Relaxed point defects in InY3O6 (Ia-3)

Each is one defect in a periodic cell, named by the atoms that it adds and removes. Nearby atoms may have rearranged, and its site needn't be the most stable one. Unless it was free, the lattice is the bulk crystal's, which may come from another functional.

One O vacancy (In8O47Y24), relaxed in r2SCAN:
79
Lattice="0 0 -10.5074 0 10.5074 0 10.5074 10.5074 -10.5074" pbc="T T T"
O 9.351 12.126 -19.741
O 9.243 16.924 -19.383
Y 10.143 10.507 -18.38
In 7.891 18.382 -18.395
O 9.201 14.587 -17.39
O 9.32 19.382 -17.031
O 8.832 11.782 -16.948
O 6.876 17.044 -16.925
Y 10.482 13.122 -16.101
Y 7.87 10.155 -15.775
Y 7.878 15.41 -15.77
Y 10.485 18.385 -15.404
Y 5.29 13.202 -15.349
O 6.882 11.796 -14.594
O 8.873 17.027 -14.591
O 4.079 6.908 -14.493
O 6.421 8.89 -14.497
O 9.306 14.131 -14.474
O 3.998 11.68 -14.258
O 9.226 9.346 -14.137
O 6.51 14.594 -14.135
Y 4.878 5.274 -13.135
In 7.882 7.884 -13.137
Y 5.61 10.516 -13.15
In 7.906 13.133 -13.116
Y 10.15 15.753 -13.128
O 3.981 9.339 -12.161
O 9.256 11.687 -12.112
O 6.531 16.925 -12.145
O 6.448 12.143 -11.803
O 4.076 14.116 -11.825
O 9.338 17.39 -11.783
O 3.626 6.527 -11.684
O 6.878 9.246 -11.692
O 1.635 11.776 -11.674
O 8.903 14.486 -11.656
Y 5.265 7.869 -10.893
Y 2.631 4.89 -10.493
Y 2.632 10.15 -10.528
Y 7.896 10.87 -10.51
Y 7.894 16.118 -10.502
Y 5.269 13.151 -10.18
Y 0.003 7.874 -10.143
O 3.765 11.705 -9.45
O 1.617 6.516 -9.335
O 4.084 8.83 -9.253
O 8.88 9.228 -9.347
O 6.921 14.493 -9.319
O 1.251 3.595 -9.164
O 6.438 6.896 -9.248
O 4.066 4.171 -8.991
O 1.282 9.346 -8.886
O 6.544 11.682 -8.882
Y 4.921 10.439 -8.01
Y 0.366 5.226 -7.867
In 2.611 7.882 -7.892
In 7.88 13.134 -7.886
Y 5.619 15.779 -7.896
In 2.83 13.178 -7.673
O 3.974 6.459 -6.888
O 6.525 9.337 -6.909
O 1.186 11.586 -6.743
O 1.175 6.921 -6.531
O 3.666 9.339 -6.454
O 6.377 14.122 -6.52
O 1.503 4.05 -6.308
Y 5.25 7.904 -5.624
Y 2.611 5.637 -5.248
Y 2.54 10.811 -5.225
O 3.633 4 -4.092
O 1.609 9.228 -4.076
O 1.163 1.636 -3.936
O 1.264 6.436 -3.618
In 2.615 2.638 -2.638
In 2.617 7.874 -2.616
Y 0.34 10.509 -2.602
O 1.268 4.083 -1.616
O 1.163 8.874 -1.276
Y 0.041 2.629 -0.311
